Relaxed structures: ZnSe/Zn0.8125Mg0.1875Se on ZnSe(001)

Each layer is strained to the substrate's lattice, and an alloy is one quasirandom cell.

A superlattice of the two layers (Mg5Se48Zn43), relaxed in r2SCAN:
96
Lattice="7.9861 0 0 0 7.9861 0 0 0 34.2439" pbc="T T T"
Zn 0.013 0.013 0.716
Zn 3.976 0.014 0.69
Zn 0.014 3.974 0.692
Zn 3.975 3.973 0.69
Se 2.001 0.012 2.127
Se 5.981 0.001 2.098
Se 1.996 3.974 2.119
Se 5.986 3.986 2.088
Zn 1.996 1.994 3.543
Zn 5.985 1.995 3.513
Zn 1.996 5.985 3.513
Zn 5.985 5.985 3.505
Se 3.999 1.995 4.939
Se 7.976 1.994 4.935
Se 3.993 5.986 4.925
Se 7.981 5.986 4.922
Zn 3.993 3.994 6.342
Zn 7.981 3.994 6.342
Zn 3.993 7.98 6.343
Zn 7.981 7.98 6.342
Se 1.995 3.992 7.749
Se 5.987 3.993 7.752
Se 1.995 7.984 7.752
Se 5.987 7.983 7.756
Zn 1.998 1.998 9.162
Zn 5.985 1.998 9.163
Zn 1.998 5.986 9.162
Zn 5.985 5.986 9.163
Se 3.993 1.999 10.582
Se 7.985 2.005 10.569
Se 3.993 5.987 10.579
Se 7.984 5.981 10.566
Zn 3.996 3.996 11.999
Zn 7.982 3.996 11.993
Zn 3.997 7.984 11.989
Zn 7.984 7.984 11.96
Se 1.993 4.002 13.405
Se 5.992 3.998 13.417
Se 1.983 7.981 13.376
Se 6.005 7.985 13.388
Zn 1.983 1.984 14.785
Zn 6.006 1.983 14.81
Zn 1.981 6.006 14.813
Zn 6.007 6.007 14.822
Se 0.015 2.002 16.231
Se 3.981 1.951 16.179
Se 3.99 6.048 16.208
Se 0.006 5.985 16.262
Zn 0.016 0.017 17.655
Zn 3.973 0.023 17.663
Zn 0.022 3.976 17.68
Mg 3.982 3.986 17.678
Se 5.996 0.053 19.047
Se 1.984 0.002 19.111
Se 6.047 3.941 19.126
Se 1.946 3.995 19.188
Zn 1.971 1.972 20.571
Zn 6.017 1.97 20.559
Zn 1.969 6.016 20.576
Mg 6.015 6.015 20.562
Se 3.997 1.948 21.952
Se 7.985 1.99 22.026
Se 3.944 6.044 22.004
Se 0.049 5.991 22.081
Zn 0.013 0.013 23.463
Zn 3.98 0.018 23.452
Zn 0.019 3.977 23.479
Mg 3.989 3.984 23.464
Se 1.992 0.008 24.885
Se 5.995 0.002 24.868
Se 6.047 3.993 24.943
Se 1.951 3.989 24.959
Zn 1.973 1.972 26.326
Zn 6.017 1.971 26.323
Zn 1.971 6.017 26.33
Zn 6.017 6.017 26.327
Se 3.989 1.947 27.691
Se 3.993 6.049 27.707
Se 0.009 1.984 27.768
Se 0.002 5.999 27.786
Zn 0.012 0.011 29.203
Zn 3.977 0.018 29.173
Zn 0.019 3.977 29.191
Mg 3.983 3.988 29.176
Se 5.98 0.046 30.582
Se 6.041 3.939 30.63
Se 2.001 7.984 30.636
Se 1.949 3.996 30.687
Zn 1.983 1.982 32.081
Zn 6.001 1.977 32.074
Zn 1.979 6.004 32.091
Mg 5.996 5.996 32.082
Se 3.992 1.994 33.488
Se 7.984 1.98 33.51
Se 3.936 5.987 33.548
Se 0.047 5.999 33.57
